Relaxed surfaces of ZnGeTeO6 (P312)

Miller indices refer to the conventional cell with roughly a = 5.1 Å, c = 4.6 Å. A slab's termination, or an adsorbate's site, needn't be the most stable one. Unless it was free, the lattice is the bulk crystal's, which may come from another functional.

A (0001) slab (6 Ge, 36 O, 6 Te and 6 Zn atoms), relaxed in r2SCAN+rVV10:
54
Lattice="4.9719 0 0 0 8.6116 0 0 0 27.7073" pbc="T T F"
Zn 4.97 8.603 8.009
O 3.103 8.601 8.248
O 0.93 1.611 8.263
O 3.458 2.681 8.299
O 0.648 4.272 8.319
O 3.416 5.973 8.289
O 0.971 7.013 8.256
Ge 4.962 2.909 9.337
Te 4.96 5.697 9.331
Te 2.514 1.48 9.376
Ge 2.512 7.138 9.369
O 1.756 8.594 10.338
O 4.153 1.484 10.391
O 1.572 2.78 10.41
O 4.223 4.287 10.436
O 1.61 5.857 10.395
O 4.125 7.141 10.376
Zn 2.479 4.323 11.593
Zn 0.004 8.596 11.652
O 0.872 1.542 12.814
O 3.389 2.77 12.806
O 0.714 4.286 12.808
O 3.357 5.863 12.809
O 0.912 7.085 12.818
O 3.187 8.588 12.816
Ge 4.969 2.869 13.84
Te 0 5.74 13.848
Te 2.486 1.434 13.859
Ge 2.489 7.175 13.867
O 4.101 1.557 14.898
O 1.574 2.779 14.89
O 4.271 4.282 14.891
O 1.614 5.848 14.893
O 4.069 7.076 14.901
O 1.772 8.592 14.9
Zn 0.007 0.017 16.114
Zn 2.482 4.291 16.055
O 0.876 1.551 17.312
O 3.333 2.835 17.331
O 3.305 5.79 17.317
O 0.914 7.086 17.297
O 3.235 8.593 17.272
O 0.729 4.288 17.37
Ge 4.945 2.832 18.339
Te 4.944 5.786 18.332
Te 2.498 1.391 18.376
Ge 2.496 7.215 18.371
O 4.042 1.667 19.419
O 1.556 5.917 19.444
O 4 6.986 19.408
O 1.838 8.578 19.389
O 1.515 2.708 19.451
O 4.355 4.295 19.459
Zn 2.488 4.297 19.698

A (0001) slab (3 Ge, 18 O, 3 Te and 3 Zn atoms), relaxed in r2SCAN+rVV10 with the first 9 atoms held:
27
Lattice="4.9719 0 0 -2.4859 4.3058 0 0 0 26.5066" pbc="T T F"
O 0.87 1.548 11.612
O -1.58 2.779 11.612
O 0.711 4.285 11.612
Te 2.486 1.435 12.653
Ge 0 2.871 12.653
O -0.87 1.548 13.693
O 1.58 2.779 13.693
O -0.711 4.285 13.693
Zn 0 0 14.894
O 0.878 1.582 7.112
O -1.555 2.754 7.112
O 0.677 4.275 7.112
Te 2.486 1.435 8.083
Ge 0 2.871 8.091
O -0.876 1.541 9.206
O 1.589 2.777 9.206
O -0.713 4.294 9.206
Zn 0 0 10.176
O 0.76 1.49 16.282
O -1.576 2.903 16.282
O 0.816 4.219 16.282
Te 2.486 1.435 17.187
Ge 0 2.871 17.282
O -0.907 1.64 18.426
O 1.519 2.7 18.426
O -0.612 4.271 18.426
Zn 0 0 18.689
